Relaxed structures: amorphous Al40.5Y36Si13.5Ta10 oxide

A learned potential made each cell by melting and quenching, and set its density. DFT then relaxed only the atoms.

A cell of the glass (Al12O50Si4Ta3Y11), relaxed in r2SCAN:
80
Lattice="10.1348 0 0 0 10.1348 0 0 0 10.1348" pbc="T T T"
Al 2.603 4.264 0.071
Al 6.435 8.741 0.063
O 6.313 6.959 0.169
O 1.092 7.853 0.177
O 3.432 5.773 0.549
Al 1.023 1.852 0.887
Al 6.191 2.361 0.99
O 4.686 1.3 1.236
O 5.278 3.809 1.216
O 2.189 3.16 1.406
Si 0.616 7.196 1.583
O 0.75 5.612 1.713
O 9.094 7.572 1.697
O 6.604 9.555 1.651
Y 5.309 5.814 1.905
Y 8.679 0.081 2.076
O 4.131 8.398 2.168
Al 4.983 9.941 2.17
O 7.415 2.143 2.284
O 7.883 5.032 2.423
O 0.491 1.214 2.462
Y 3.86 2.804 2.833
Si 8.308 6.582 2.797
O 1.27 7.831 2.959
O 6.901 7.182 3.254
O 3.516 5.421 3.557
O 4.811 0.713 3.748
O 5.634 4.04 3.713
Y 1.213 4.993 3.707
Ta 7.619 3.557 3.757
O 9.541 3.366 3.881
Al 0.608 2.034 4.04
O 9.335 6.581 4.087
Y 3.404 7.764 4.128
O 9.272 9.525 4.105
O 2.078 2.96 4.163
Al 0.337 8.047 4.573
Al 4.741 5.047 4.89
O 7.023 1.977 4.979
O 1.761 9.186 5.145
O 5.127 6.711 5.233
O 1.679 6.581 5.305
O 7.534 4.659 5.358
Ta 5.675 0.542 5.497
O 0.101 1.389 5.615
Y 7.312 7.017 5.593
O 7.068 9.429 5.723
O 4.181 9.35 5.868
Ta 9.03 10.114 6.065
O 9.468 8.179 6.156
O 4.652 4.062 6.294
Si 2.634 9.525 6.481
O 5.341 1.467 7.035
Y 7.054 3.184 7.035
Al 1.995 6.6 7.024
O 2.596 0.815 7.201
O 8.11 1.19 7.38
O 2.286 8.305 7.556
O 9.26 3.643 7.699
O 10.052 9.946 7.734
O 0.513 6.052 7.804
O 7.567 7.178 7.775
Al 4.411 4.619 7.924
O 3.361 6.03 7.943
Y 0.773 1.837 8.017
O 6.131 4.77 8.385
Y 9.546 7.955 8.52
Si 9.924 4.797 8.618
Y 4.104 1.221 9.019
O 3.628 3.438 8.966
Al 7.131 6.039 9.02
Al 8.151 0.944 9.147
O 1.019 4.007 9.341
O 6.702 1.877 9.536
O 8.799 5.593 9.485
O 4.878 9.229 9.495
O 8.01 9.371 9.629
Y 3.297 7.665 9.687
O 2.016 1.149 9.761
O 9.558 1.491 10.116

A cell of the glass (Al12O50Si4Ta3Y11), relaxed in r2SCAN:
80
Lattice="10.1348 0 0 0 10.1348 0 0 0 10.1348" pbc="T T T"
Al 3.045 2.872 0.077
O 8.772 6.833 0.089
O 4.751 9.349 0.302
O 7.207 0.338 0.419
Ta 9.177 0.415 0.38
Si 3.643 8.219 0.632
O 4.399 2 0.809
O 1.239 5.759 0.785
O 9.239 2.286 0.921
Y 6.728 7.802 1.157
O 1.75 3.04 1.282
O 4.47 7.007 1.301
Y 0.445 7.711 1.316
O 0.772 0.513 1.598
Y 7.968 4.173 1.829
O 2.588 8.705 1.814
O 8.805 9.015 1.976
Al 1.553 4.658 2.068
Al 0.409 2.178 2.236
O 7.243 6.109 2.475
Al 2.136 0.045 2.809
O 6.491 2.859 2.763
O 0.027 4.079 2.94
O 3.05 4.603 2.945
Y 4.142 2.734 3.181
O 3.902 0.441 3.27
O 1.294 6.859 3.323
O 9.139 1.553 3.44
Y 3.603 6.696 3.363
O 1.658 1.735 3.605
O 5.495 8.005 3.63
O 6.956 0.011 3.655
Al 7.374 1.727 3.782
Al 8.696 9.458 3.78
Al 5.253 9.69 4.041
O 0.955 9.485 4.111
Y 6.933 6.576 4.588
O 8.984 7.84 4.575
Al 9.865 4.39 4.713
O 4.92 5.422 4.734
O 8.11 4.598 4.896
Ta 0.446 1.107 5.098
Ta 0.829 7.501 5.146
O 2.898 7.746 5.276
O 6.841 2.074 5.395
O 8.981 0.17 5.511
O 3.911 3.063 5.518
O 0.531 5.699 5.511
O 0.126 2.962 5.643
O 4.871 9.93 5.751
Si 4.453 4.53 6.013
Al 7.349 3.571 6.13
Al 4.09 8.468 6.411
O 1.367 0.946 6.68
O 5.614 7.451 6.675
O 5.896 4.29 6.809
Y 3.634 1.35 7.118
O 0.919 7.855 7.077
O 3.602 5.205 7.225
Y 7.377 0.798 7.283
O 8.182 2.926 7.474
O 7.809 6.27 7.741
O 3.161 9.353 7.66
Si 6.695 7.522 7.919
Y 0.123 2.702 7.983
O 7.364 8.933 8.056
O 5.452 1.343 8.429
Al 1.614 8.804 8.391
O 9.998 4.919 8.633
O 9.202 0.934 8.72
O 2.336 2.502 8.651
Y 5.476 4.883 8.911
Y 2.045 5.607 8.853
Si 8.611 5.672 9.094
O 5.932 7.004 9.269
O 2.631 7.703 9.54
O 0.407 9.157 9.685
O 7.533 4.614 9.826
O 3.644 4.504 9.902
Al 5.479 0.801 10.125

A cell of the glass (Al12O50Si4Ta3Y11), relaxed in r2SCAN:
80
Lattice="10.1348 0 0 0 10.1348 0 0 0 10.1348" pbc="T T T"
Al 1.554 3.234 0.135
O 2.671 8.689 0.348
O 8.805 1.058 0.454
Al 4.372 4.111 0.718
O 4.42 2.36 0.842
O 0.415 6.292 0.766
O 2.643 4.416 0.982
O 7.334 8.309 0.999
Ta 6.444 6.491 1.147
O 1.604 1.936 1.344
O 5.438 5.01 1.745
Y 9.329 8.059 1.745
Al 3.213 1.921 2.034
Al 2.469 9.159 1.995
Y 6.118 9.765 2.052
O 7.961 6.195 2.265
O 5.237 7.622 2.25
Y 9.759 1.369 2.441
O 3.673 0.245 2.461
O 0.814 9.538 2.507
Y 1.803 5.813 2.586
O 8.141 9.796 3.103
O 8.263 2.845 3.228
O 2.738 7.916 3.245
O 0.737 4.14 3.439
O 3.521 2.4 3.701
O 0.099 6.943 3.678
Y 8.799 5.112 3.96
O 3.681 5.62 3.972
O 5.929 1.509 4.069
Ta 4.552 7.342 4.103
Al 4.21 0.708 4.196
O 5.261 9.296 4.164
Si 7.205 2.503 4.404
O 0.431 1.558 4.663
O 6.252 6.712 4.692
Y 0.895 8.728 4.722
Al 1.042 3.187 4.883
O 6.692 3.948 4.886
Y 4.492 3.91 5.055
Y 7.274 9.657 5.199
O 3.112 0.061 5.431
O 7.94 1.639 5.585
O 9.381 9.547 5.811
O 9.992 4.052 5.881
O 3.988 7.778 5.901
O 2.364 3.09 5.959
Al 9.583 1.134 6.077
O 8.519 6.01 6.116
Al 6.899 6.659 6.317
Si 3.255 9.072 6.621
O 6.982 8.273 6.894
O 1.715 8.587 6.872
Si 9.292 4.904 7.039
O 4.515 2.558 7.124
O 3.507 4.918 7.07
Si 3.097 3.364 7.37
O 6.077 5.603 7.405
O 9.83 1.623 7.727
O 8.249 3.943 7.844
O 4.032 9.6 7.949
O 0 5.681 8.216
Al 4.471 5.901 8.203
O 7.275 0.76 8.278
O 3.322 7.107 8.637
Al 6.735 4.519 8.737
O 2.397 2.963 8.752
Y 5.176 1.48 8.94
Y 1.193 7.65 8.884
Ta 8.523 2.028 9.043
Y 7.438 8.808 8.978
O 4.961 4.579 9.297
O 6.844 2.915 9.538
Al 4.19 8.488 9.469
O 5.591 7.213 9.582
O 9.485 8.446 9.597
Al 9.498 5.283 9.896
O 7.717 5.597 9.851
O 9.946 3.574 10.064
O 5.356 9.771 10.111

A cell of the glass (Al12O50Si4Ta3Y11), relaxed in r2SCAN:
80
Lattice="10.1348 0 0 0 10.1348 0 0 0 10.1348" pbc="T T T"
Y 3.707 4.898 0.233
Y 7.459 0.134 0.603
O 1.556 4.894 0.557
O 8.739 5.558 0.758
Y 1.091 9.059 0.85
Al 8.751 7.277 0.864
O 9.604 0.382 1.101
Al 3.418 1.701 1.06
O 6.365 1.946 1.135
O 9.307 3.168 1.144
Y 7.16 4.07 1.149
O 7.219 8.082 1.191
Al 5.608 7.364 1.458
O 1.797 1.987 1.777
Al 0.001 1.855 1.98
O 5.718 5.691 2.024
O 10.109 7.479 1.991
O 4.23 0.599 2.325
O 4.089 3.066 2.266
Y 0.313 5.252 2.275
O 4.639 8.226 2.634
O 2.085 9.158 2.827
Ta 5.739 1.884 3.089
Al 2.452 3.197 3.059
O 2.544 5.103 3.093
Si 3.658 9.405 3.109
O 7.005 0.461 3.268
O 6.801 3.438 3.325
O 0.606 3.303 3.5
O 9.675 1.152 3.663
Y 5.853 5.149 4.316
Al 8.297 0.195 4.424
O 2.407 2.075 4.48
Si 2.535 5.834 4.574
O 8.675 8.606 4.643
Si 0.724 1.913 4.675
O 3.765 9.73 4.746
O 5 1.937 4.815
O 8.014 5.754 4.804
O 3.049 7.352 4.83
Y 0.89 8.466 4.824
O 0.923 5.973 4.88
O 3.617 4.885 5.331
O 5.88 7.15 5.294
Al 7.648 7.393 5.435
O 0.98 0.402 5.484
Al 4.559 8.323 5.629
Al 3.554 1.275 5.704
O 0.115 2.692 5.962
O 8.099 0.789 6.078
Y 9.476 4.708 6.059
O 5.862 9.489 6.218
O 5.857 4.54 6.661
Al 4.065 4.198 6.887
O 3.344 2.63 6.953
O 0.178 8.513 7.046
O 7.964 7.273 7.237
O 4.151 7.906 7.322
Y 9.998 0.82 7.361
O 3.261 0.283 7.492
Ta 6.703 0.415 7.488
O 6.017 2.091 7.778
O 8.489 3.667 7.835
Al 6.764 3.656 7.943
O 10.117 5.893 7.86
Si 9.518 7.416 7.941
Y 5.705 6.475 8.08
O 3.811 5.235 8.242
Al 2.837 1.803 8.501
O 8.23 0.353 8.657
O 1.084 2.116 8.654
Ta 3.765 8.986 8.871
O 5.734 9.668 9.026
O 6.278 4.638 9.343
Y 0.054 4.012 9.362
O 2.281 8.074 9.447
O 9.391 7.951 9.489
O 3.617 2.776 9.78
O 3.033 0.331 10.05
O 4.802 7.318 9.985

A cell of the glass (Al13O50Si4Ta3Y10), relaxed in r2SCAN:
80
Lattice="10.0977 0 0 0 10.0977 0 0 0 10.0977" pbc="T T T"
O 1.597 4.704 0.012
O 1.654 7.532 0.082
Al 5.51 5.632 0.27
O 8.742 8.724 0.305
O 2.723 0.008 0.634
O 5.691 0.591 0.587
O 6.669 4.175 0.826
O 6.265 7.184 0.874
O 9.197 2.649 0.979
Ta 9.836 7.176 1.123
Si 2.212 8.662 1.211
O 1.824 2.587 1.43
Y 9.192 0.434 1.489
O 4.464 4.889 1.587
Al 2.943 1.333 1.895
O 0.718 8.871 1.891
O 3.377 8.01 2.075
O 4.518 2.127 2.218
Al 5.644 3.599 2.21
O 0.619 5.995 2.233
Si 6.857 7.864 2.207
O 7.166 9.444 2.299
Al 5.925 0.75 2.354
Y 2.423 4.79 2.438
O 8.297 7.07 2.443
O 7.149 2.014 2.572
O 2.346 0.606 3.419
O 5.91 7.424 3.523
Al 4.08 7.57 3.594
O 9.604 1.075 3.754
O 6.145 4.193 3.85
O 5.256 0.135 3.874
Al 8.277 2.283 3.89
O 9.103 3.869 3.89
O 3.157 6.196 4.131
Y 7.907 5.798 4.31
O 1.764 3.774 4.421
Al 0.905 0.383 4.67
Al 3.639 0.502 4.674
Si 0.27 4.149 4.902
O 0.655 8.662 5.033
O 3.736 8.702 4.978
O 4.327 2.095 5.219
O 8.092 8.22 5.176
Al 5.741 3.152 5.252
O 0.073 5.743 5.256
O 7.323 2.279 5.424
Y 6.094 8.975 5.509
Y 2.122 7.156 5.813
O 2.161 0.878 5.917
Si 9.402 8.692 6.02
O 0.019 3.349 6.298
O 9.651 0.17 6.433
Y 2.827 3.115 6.449
O 7.616 5.368 6.39
O 5.047 4.141 6.583
O 5.353 7.114 6.769
Al 6.031 5.485 7.141
Y 8.536 1.847 7.236
O 9.438 7.732 7.333
O 6.976 10.092 7.355
Y 9.621 5.393 7.527
O 1.792 5.695 7.538
O 2.85 8.339 7.69
O 4.149 1.105 8.112
Y 2.02 0.27 8.221
Al 4.375 7.652 8.181
O 1.874 2.566 8.375
Ta 5.747 0.595 8.845
O 9.206 3.599 8.814
O 6.494 5.73 8.815
Y 7.59 7.755 8.911
O 5.5 8.754 8.906
O 7.087 2.095 8.952
Al 2.273 6.057 9.215
O 4.026 6.289 9.298
O 0.32 0.97 9.573
O 9.241 6.269 9.695
Ta 0.764 2.899 9.918
Al 7.887 3.276 10.051

A cell of the glass (Al12O50Si4Ta3Y11), relaxed in r2SCAN:
80
Lattice="10.1348 0 0 0 10.1348 0 0 0 10.1348" pbc="T T T"
Si 6.501 9.222 0.14
O 8.773 1.564 0.334
O 6.122 0.677 0.428
O 1.385 0.937 0.439
O 4.308 5.568 0.441
O 4.33 2.96 0.573
Y 9.775 9.688 0.659
O 3.588 8.204 0.802
Al 7.23 2.12 1.021
Y 0.424 3.009 0.961
O 0.348 5.238 1.08
O 7.469 3.942 1.295
O 0.702 7.924 1.308
O 6.383 8.312 1.427
Y 3.032 10.133 1.527
Al 4 6.75 1.721
Si 0.854 6.473 1.958
Si 4.012 2.944 2.204
O 2.4 3.033 2.436
O 2.425 6.223 2.499
O 4.428 1.381 2.599
O 8.671 9.577 2.573
O 7.161 1.664 2.755
Al 7.228 8.606 2.901
O 10.091 1.941 2.95
O 5.068 6.606 3.072
O 4.922 3.772 3.241
Y 6.758 5.047 3.228
Al 8.696 1.013 3.419
O 0.287 6.4 3.566
Al 5.774 1.059 3.685
O 2.607 10.017 3.767
O 7.575 7.201 3.882
O 6.025 9.469 3.9
O 8.281 3.925 4.386
Y 1.404 2.5 4.461
Ta 1.964 6.057 4.595
O 3.023 7.512 4.906
O 2.725 4.381 5.045
Y 5.352 7.617 5.011
O 8.471 0.691 5.09
O 5.771 1.781 5.305
O 6.019 5.344 5.52
Y 9.114 7.359 5.456
O 0.629 9.141 5.533
Ta 2.529 9.578 5.563
Y 4.711 3.678 5.929
Si 8.759 3.911 5.897
O 2.402 1.326 6.051
Al 7.271 1.323 6.138
O 0.215 3.58 6.118
O 0.891 6.292 6.101
O 4.14 9.043 6.453
O 8.532 5.393 6.608
O 6.838 7.59 6.72
O 7.904 2.841 6.845
Al 6.71 5.847 7.215
Al 0.145 9.646 7.201
O 9.108 8.413 7.436
O 7.301 0.494 7.673
O 4.924 5.203 7.734
O 1.825 9.392 7.771
Al 7.419 8.813 7.948
O 9.976 1.036 8.03
Y 0.492 5.069 8.035
O 4.182 2.791 8.104
Y 2.162 1.492 8.403
O 2.527 6.077 8.537
Al 8.465 1.938 8.56
Y 3.62 8.372 8.662
O 7.255 5.733 8.875
O 5.788 8.655 8.928
O 1.886 3.64 9.142
O 9.201 3.655 9.09
Ta 3.675 4.662 9.097
O 6.749 2.699 9.331
O 3.823 0.47 9.402
Al 5.064 1.816 9.43
Al 7.617 4.309 9.701
O 8.025 9.068 9.693
